Relaxed structures from a DFT study of hexafluoroacetylacetone (enol) adsorbed on hydroxylated anatase TiO2(001), with 4.7 terminal OH per nm²

They can include metastable forms and reference structures, such as a clean host or a free molecule. Learned potentials proposed many of the starting structures, and made any amorphous part.

A slab (C5F6H14O80Ti36), relaxed in r2SCAN+rVV10 with the first 63 atoms held:
141
Lattice="11.3252 0 0 0 11.3252 0 0 0 33" pbc="T T F"
H 8.209 0.358 5
H 1.219 0.565 5.51
H 5.074 3.08 5.616
O 7.602 0.597 5.709
H 11.316 2.146 5.725
O 0.296 0.587 5.818
O 3.492 0.589 5.821
H 3.692 1.567 5.768
H 7.426 2.144 5.76
O 11.254 3.138 5.788
O 4.137 3.077 5.883
O 7.269 3.125 5.881
O 0.017 5.879 6.621
O 3.733 5.895 6.627
O 7.56 5.909 6.598
O 11.28 9.149 6.622
O 3.805 9.166 6.598
O 7.571 9.197 6.658
Ti 11.31 4.165 7.205
Ti 3.755 10.856 7.22
Ti 7.536 10.867 7.233
Ti 3.772 4.221 7.28
Ti 7.527 4.213 7.252
Ti 11.322 10.812 7.269
Ti -0.001 7.499 7.414
Ti 3.772 7.538 7.405
Ti 7.549 7.511 7.417
O 9.453 11.131 7.65
O 5.666 11.151 7.643
O 1.909 3.917 7.657
O 9.411 4.004 7.693
O 5.644 4.198 7.778
O 5.663 7.532 7.775
O 9.434 7.519 7.785
O 1.884 7.566 7.78
O 1.871 10.9 7.752
O 3.765 3.738 9.233
O 7.541 3.722 9.218
O 11.323 3.737 9.187
O 7.551 11.246 9.197
O 11.315 11.25 9.237
O 3.781 11.277 9.204
O 3.774 7.502 9.328
O 7.546 7.479 9.333
O 11.324 7.494 9.337
Ti 1.874 3.714 9.639
Ti 9.431 3.734 9.633
Ti 5.655 11.305 9.639
Ti 9.438 11.298 9.65
Ti 5.659 3.75 9.663
Ti 1.887 7.501 9.727
Ti 5.658 7.518 9.728
Ti 9.437 7.51 9.728
Ti 1.89 11.271 9.658
O 1.877 1.839 10.058
O 5.665 1.846 10.059
O 9.434 1.844 10.06
O 1.883 5.615 10.093
O 5.657 5.631 10.125
O 9.435 5.617 10.103
O 1.894 9.389 10.119
O 5.66 9.404 10.093
O 9.427 9.398 10.096
O 5.652 11.295 11.627
O 9.426 11.285 11.622
O 1.877 3.721 11.67
O 5.667 3.724 11.69
O 9.429 3.72 11.683
O 1.881 7.513 11.668
O 5.653 7.517 11.697
O 9.441 7.506 11.691
O 1.893 11.293 11.656
Ti 1.882 9.414 12.04
Ti 5.654 9.416 12.03
Ti 9.433 9.407 12.029
Ti 5.661 1.847 12.101
Ti 9.425 1.847 12.081
Ti 1.885 1.864 12.099
Ti 1.882 5.615 12.095
Ti 5.664 5.596 12.124
Ti 9.441 5.591 12.129
O 3.769 9.405 12.436
O 7.544 9.386 12.422
O 11.32 9.397 12.433
O 3.766 1.832 12.547
O 7.547 1.811 12.512
O 11.319 1.8 12.516
O 0.001 5.591 12.544
O 3.774 5.606 12.526
O 7.545 5.618 12.574
O 9.426 1.562 14.023
O 1.896 6.061 13.983
O 1.883 9.414 13.993
O 5.658 9.469 13.976
O 9.428 9.458 13.982
O 5.684 1.622 14.054
O 1.857 1.744 14.092
O 5.63 5.796 14.103
O 9.458 5.839 14.079
Ti 7.543 9.381 14.34
Ti 3.77 9.436 14.352
Ti 11.32 9.414 14.352
Ti 0.002 1.423 14.483
Ti 7.558 1.367 14.496
Ti 3.778 1.464 14.526
Ti 7.553 6.034 14.549
Ti 0.017 6.096 14.515
Ti 3.771 6.103 14.481
O 3.828 7.782 15.103
O 7.532 7.76 15.12
O 11.289 7.795 15.148
O 0.016 11.083 15.118
O 3.746 11.099 15.121
O 7.517 11.04 15.151
O 11.039 2.544 15.93
O 0.302 5.04 15.915
O 3.402 4.999 15.911
O 7.702 2.417 16.002
O 3.853 2.477 15.978
H 3.75 3.472 16.017
H 7.61 4.006 16.046
H 0.107 4.061 15.984
O 7.574 4.997 15.959
H 2.464 5.022 16.177
H 10.129 2.53 16.266
H 7.166 2.064 16.746
F 2.27 9.312 17.029
H 5.731 10.727 17.332
O 5.079 9.974 17.447
O 6.06 0.998 17.657
F 5.655 3.615 18.017
C 4.034 10.488 18.043
C 4.999 1.343 18.202
C 2.899 9.489 18.208
C 3.917 0.457 18.453
F 3.355 8.306 18.612
C 4.909 2.783 18.738
F 3.655 3.24 18.774
H 3.013 0.804 18.926
F 1.994 9.925 19.087
F 5.382 2.784 20

A slab (C5F6H14O80Ti36), relaxed in r2SCAN+rVV10 with the first 63 atoms held:
141
Lattice="11.3252 0 0 0 11.3252 0 0 0 33" pbc="T T F"
H 8.209 0.358 5
H 1.219 0.565 5.51
H 5.074 3.08 5.616
O 7.602 0.597 5.709
H 11.316 2.146 5.725
O 0.296 0.587 5.818
O 3.492 0.589 5.821
H 3.692 1.567 5.768
H 7.426 2.144 5.76
O 11.254 3.138 5.788
O 4.137 3.077 5.883
O 7.269 3.125 5.881
O 0.017 5.879 6.621
O 3.733 5.895 6.627
O 7.56 5.909 6.598
O 11.28 9.149 6.622
O 3.805 9.166 6.598
O 7.571 9.197 6.658
Ti 11.31 4.165 7.205
Ti 3.755 10.856 7.22
Ti 7.536 10.867 7.233
Ti 3.772 4.221 7.28
Ti 7.527 4.213 7.252
Ti 11.322 10.812 7.269
Ti -0.001 7.499 7.414
Ti 3.772 7.538 7.405
Ti 7.549 7.511 7.417
O 9.453 11.131 7.65
O 5.666 11.151 7.643
O 1.909 3.917 7.657
O 9.411 4.004 7.693
O 5.644 4.198 7.778
O 5.663 7.532 7.775
O 9.434 7.519 7.785
O 1.884 7.566 7.78
O 1.871 10.9 7.752
O 3.765 3.738 9.233
O 7.541 3.722 9.218
O 11.323 3.737 9.187
O 7.551 11.246 9.197
O 11.315 11.25 9.237
O 3.781 11.277 9.204
O 3.774 7.502 9.328
O 7.546 7.479 9.333
O 11.324 7.494 9.337
Ti 1.874 3.714 9.639
Ti 9.431 3.734 9.633
Ti 5.655 11.305 9.639
Ti 9.438 11.298 9.65
Ti 5.659 3.75 9.663
Ti 1.887 7.501 9.727
Ti 5.658 7.518 9.728
Ti 9.437 7.51 9.728
Ti 1.89 11.271 9.658
O 1.877 1.839 10.058
O 5.665 1.846 10.059
O 9.434 1.844 10.06
O 1.883 5.615 10.093
O 5.657 5.631 10.125
O 9.435 5.617 10.103
O 1.894 9.389 10.119
O 5.66 9.404 10.093
O 9.427 9.398 10.096
O 5.653 11.295 11.629
O 9.43 11.285 11.623
O 1.881 3.721 11.672
O 5.659 3.726 11.688
O 9.436 3.721 11.682
O 1.876 7.513 11.667
O 5.659 7.516 11.695
O 9.441 7.506 11.692
O 1.891 11.293 11.656
Ti 1.879 9.415 12.038
Ti 5.656 9.416 12.029
Ti 9.435 9.408 12.029
Ti 5.655 1.85 12.101
Ti 9.431 1.848 12.083
Ti 1.89 1.863 12.104
Ti 1.882 5.615 12.095
Ti 5.663 5.597 12.123
Ti 9.441 5.59 12.129
O 3.767 9.397 12.426
O 7.548 9.387 12.422
O 11.318 9.394 12.437
O 0.001 1.802 12.523
O 7.548 1.82 12.506
O 0.002 5.59 12.547
O 3.773 5.612 12.527
O 3.765 1.825 12.552
O 7.545 5.61 12.573
O 5.681 1.649 14.049
O 9.429 1.571 14.022
O 1.898 6.071 13.985
O 1.883 9.417 13.994
O 5.66 9.448 13.97
O 9.426 9.459 13.985
O 1.865 1.735 14.103
O 5.629 5.803 14.1
O 9.457 5.839 14.08
Ti 3.768 9.426 14.34
Ti 7.545 9.383 14.336
Ti 11.318 9.413 14.358
Ti 0.006 1.422 14.491
Ti 7.555 1.392 14.484
Ti 3.785 1.453 14.546
Ti 7.552 6.032 14.546
Ti 0.017 6.096 14.516
Ti 3.77 6.106 14.484
O 3.829 7.787 15.126
O 7.523 7.757 15.111
O 0.008 11.082 15.121
O 3.785 11.077 15.119
O 7.496 11.062 15.119
O 11.288 7.794 15.153
O 11.042 2.54 15.938
O 0.305 5.032 15.907
O 3.413 4.982 15.895
O 3.881 2.433 16.016
O 7.688 2.432 16
H 0.102 4.054 15.983
O 7.562 5.007 15.966
H 3.801 3.424 16.066
H 7.595 4.015 16.056
H 2.472 4.986 16.151
H 10.142 2.507 16.296
H 7.25 2.031 16.781
F 2.263 9.39 17.153
F 8.277 9.492 17.38
F 8.827 0.243 17.705
H 4.484 0.869 17.834
O 6.251 0.909 17.792
C 6.511 11.028 17.892
O 3.739 0.241 18.02
H 5.817 8.959 18.011
C 5.53 9.999 17.963
C 4.213 10.353 18.043
C 7.986 10.605 18.072
C 3.104 9.323 18.2
F 3.587 8.084 18.27
F 2.397 9.569 19.307
F 8.196 10.338 19.372

A slab (C5F6H14O80Ti36), relaxed in r2SCAN+rVV10 with the first 63 atoms held:
141
Lattice="11.3252 0 0 0 11.3252 0 0 0 33" pbc="T T F"
H 8.209 0.358 5
H 1.219 0.565 5.51
H 5.074 3.08 5.616
O 7.602 0.597 5.709
H 11.316 2.146 5.725
O 0.296 0.587 5.818
O 3.492 0.589 5.821
H 3.692 1.567 5.768
H 7.426 2.144 5.76
O 11.254 3.138 5.788
O 4.137 3.077 5.883
O 7.269 3.125 5.881
O 0.017 5.879 6.621
O 3.733 5.895 6.627
O 7.56 5.909 6.598
O 11.28 9.149 6.622
O 3.805 9.166 6.598
O 7.571 9.197 6.658
Ti 11.31 4.165 7.205
Ti 3.755 10.856 7.22
Ti 7.536 10.867 7.233
Ti 3.772 4.221 7.28
Ti 7.527 4.213 7.252
Ti 11.322 10.812 7.269
Ti -0.001 7.499 7.414
Ti 3.772 7.538 7.405
Ti 7.549 7.511 7.417
O 9.453 11.131 7.65
O 5.666 11.151 7.643
O 1.909 3.917 7.657
O 9.411 4.004 7.693
O 5.644 4.198 7.778
O 5.663 7.532 7.775
O 9.434 7.519 7.785
O 1.884 7.566 7.78
O 1.871 10.9 7.752
O 3.765 3.738 9.233
O 7.541 3.722 9.218
O 11.323 3.737 9.187
O 7.551 11.246 9.197
O 11.315 11.25 9.237
O 3.781 11.277 9.204
O 3.774 7.502 9.328
O 7.546 7.479 9.333
O 11.324 7.494 9.337
Ti 1.874 3.714 9.639
Ti 9.431 3.734 9.633
Ti 5.655 11.305 9.639
Ti 9.438 11.298 9.65
Ti 5.659 3.75 9.663
Ti 1.887 7.501 9.727
Ti 5.658 7.518 9.728
Ti 9.437 7.51 9.728
Ti 1.89 11.271 9.658
O 1.877 1.839 10.058
O 5.665 1.846 10.059
O 9.434 1.844 10.06
O 1.883 5.615 10.093
O 5.657 5.631 10.125
O 9.435 5.617 10.103
O 1.894 9.389 10.119
O 5.66 9.404 10.093
O 9.427 9.398 10.096
O 1.881 11.288 11.649
O 5.658 11.291 11.616
O 9.434 11.296 11.638
O 1.874 3.717 11.671
O 5.667 3.722 11.695
O 9.43 3.724 11.676
O 1.895 7.504 11.687
O 5.653 7.522 11.691
O 9.431 7.513 11.682
Ti 1.887 9.405 12.038
Ti 5.66 9.413 12.03
Ti 9.43 9.417 12.027
Ti 1.884 1.849 12.1
Ti 5.654 1.838 12.089
Ti 9.429 1.871 12.088
Ti 1.888 5.595 12.114
Ti 5.666 5.597 12.123
Ti 9.429 5.606 12.119
O 3.773 9.424 12.434
O 7.545 9.401 12.427
O 11.322 9.385 12.426
O 3.766 1.831 12.527
O 7.556 1.805 12.521
O 11.306 1.807 12.531
O 0.001 5.596 12.541
O 3.778 5.604 12.546
O 7.543 5.61 12.558
O 5.665 1.527 14.01
O 1.897 5.904 14.05
O 9.439 5.92 14.036
O 1.881 9.426 13.989
O 9.437 9.444 13.975
O 5.659 9.453 13.986
O 1.875 1.661 14.059
O 9.423 1.754 14.107
O 5.651 5.88 14.079
Ti 7.548 9.418 14.349
Ti 11.32 9.408 14.338
Ti 3.773 9.442 14.35
Ti 3.773 1.427 14.511
Ti 7.547 1.42 14.493
Ti 11.312 1.437 14.499
Ti 3.783 6.108 14.509
Ti 7.558 6.091 14.544
Ti 11.321 6.076 14.505
O 3.753 7.786 15.136
O 7.548 7.804 15.148
O 11.321 7.777 15.125
O 0.009 11.096 15.081
O 7.575 11.08 15.125
O 3.744 11.063 15.157
O 3.9 2.495 15.915
O 7.25 2.525 15.94
O 11.316 5.055 15.949
O 0.06 2.491 16.017
H 3.827 3.493 16.002
H 7.572 4.085 16.04
H 11.274 4.057 16.008
O 3.743 5.043 15.995
O 7.617 5.077 15.972
H 6.338 2.501 16.271
H 0.751 2.301 16.663
H 3.22 5.408 16.739
F 9.751 9.604 17.004
H 1.852 8.134 17.385
O 1.212 8.896 17.502
O 2.151 6.527 17.689
C 0.139 8.386 18.05
F 1.744 3.916 18.077
C 1.074 6.195 18.207
C 10.34 9.398 18.197
C 11.316 7.086 18.43
F 10.805 10.569 18.633
F 11.041 4.296 18.752
C 0.962 4.763 18.761
H 10.391 6.742 18.863
F 9.405 8.967 19.044
F 1.392 4.773 20.036

A slab (C5F6H14O80Ti36), relaxed in r2SCAN+rVV10 with the first 63 atoms held:
141
Lattice="11.3252 0 0 0 11.3252 0 0 0 33" pbc="T T F"
H 8.209 0.358 5
H 1.219 0.565 5.51
H 5.074 3.08 5.616
O 7.602 0.597 5.709
H 11.316 2.146 5.725
O 0.296 0.587 5.818
O 3.492 0.589 5.821
H 3.692 1.567 5.768
H 7.426 2.144 5.76
O 11.254 3.138 5.788
O 4.137 3.077 5.883
O 7.269 3.125 5.881
O 0.017 5.879 6.621
O 3.733 5.895 6.627
O 7.56 5.909 6.598
O 11.28 9.149 6.622
O 3.805 9.166 6.598
O 7.571 9.197 6.658
Ti 11.31 4.165 7.205
Ti 3.755 10.856 7.22
Ti 7.536 10.867 7.233
Ti 3.772 4.221 7.28
Ti 7.527 4.213 7.252
Ti 11.322 10.812 7.269
Ti -0.001 7.499 7.414
Ti 3.772 7.538 7.405
Ti 7.549 7.511 7.417
O 9.453 11.131 7.65
O 5.666 11.151 7.643
O 1.909 3.917 7.657
O 9.411 4.004 7.693
O 5.644 4.198 7.778
O 5.663 7.532 7.775
O 9.434 7.519 7.785
O 1.884 7.566 7.78
O 1.871 10.9 7.752
O 3.765 3.738 9.233
O 7.541 3.722 9.218
O 11.323 3.737 9.187
O 7.551 11.246 9.197
O 11.315 11.25 9.237
O 3.781 11.277 9.204
O 3.774 7.502 9.328
O 7.546 7.479 9.333
O 11.324 7.494 9.337
Ti 1.874 3.714 9.639
Ti 9.431 3.734 9.633
Ti 5.655 11.305 9.639
Ti 9.438 11.298 9.65
Ti 5.659 3.75 9.663
Ti 1.887 7.501 9.727
Ti 5.658 7.518 9.728
Ti 9.437 7.51 9.728
Ti 1.89 11.271 9.658
O 1.877 1.839 10.058
O 5.665 1.846 10.059
O 9.434 1.844 10.06
O 1.883 5.615 10.093
O 5.657 5.631 10.125
O 9.435 5.617 10.103
O 1.894 9.389 10.119
O 5.66 9.404 10.093
O 9.427 9.398 10.096
O 1.881 11.286 11.648
O 5.655 11.294 11.615
O 9.443 11.296 11.637
O 1.862 3.715 11.671
O 5.671 3.72 11.693
O 9.44 3.724 11.678
O 1.896 7.501 11.689
O 5.655 7.524 11.692
O 9.434 7.514 11.681
Ti 1.886 9.402 12.039
Ti 5.66 9.415 12.028
Ti 9.441 9.417 12.026
Ti 1.88 1.844 12.1
Ti 5.654 1.841 12.09
Ti 9.436 1.871 12.089
Ti 1.881 5.59 12.115
Ti 5.665 5.597 12.122
Ti 9.438 5.609 12.121
O 0.001 9.379 12.431
O 3.773 9.423 12.434
O 7.549 9.412 12.418
O 3.765 1.836 12.524
O 7.561 1.802 12.524
O 11.306 1.799 12.538
O 3.771 5.595 12.538
O 7.548 5.606 12.547
O 0 5.604 12.555
O 5.666 1.553 14.013
O 9.431 5.933 14.041
O 1.889 9.426 13.996
O 9.437 9.442 13.976
O 5.662 9.486 13.977
O 1.873 1.642 14.056
O 9.428 1.761 14.118
O 1.898 5.874 14.062
O 5.655 5.876 14.059
Ti 3.774 9.444 14.348
Ti 7.551 9.437 14.331
Ti 11.323 9.4 14.35
Ti 3.773 1.433 14.508
Ti 7.551 1.435 14.492
Ti 11.313 1.427 14.514
Ti 3.768 6.089 14.5
Ti 7.55 6.098 14.521
Ti 11.318 6.078 14.536
O 0.006 7.794 15.149
O 3.827 7.77 15.101
O 7.509 7.808 15.115
O 3.759 11.072 15.147
O 7.569 11.093 15.125
O 11.322 11.086 15.106
O 3.873 2.493 15.923
O 7.255 2.552 15.934
O 11.284 5.037 15.936
O 0.105 2.472 16.036
H 3.82 3.492 16.009
H 11.29 4.046 16.042
O 3.799 5.045 16.003
O 7.568 5.122 15.997
H 7.55 4.129 16.053
H 6.339 2.52 16.253
H 0.824 2.276 16.649
H 4.26 5.453 16.766
F 9.28 9.501 17.104
F 3.371 9.32 17.497
O 5.356 6.555 17.724
H 7.218 6.573 17.686
F 2.793 7.253 17.834
O 7.931 7.211 17.93
C 5.123 7.749 17.929
C 7.437 8.409 18.057
C 6.119 8.761 18.05
C 3.663 8.193 18.173
C 8.54 9.443 18.225
H 5.839 9.794 18.187
F 8.047 10.66 18.459
F 9.348 9.111 19.234
F 3.509 8.463 19.482
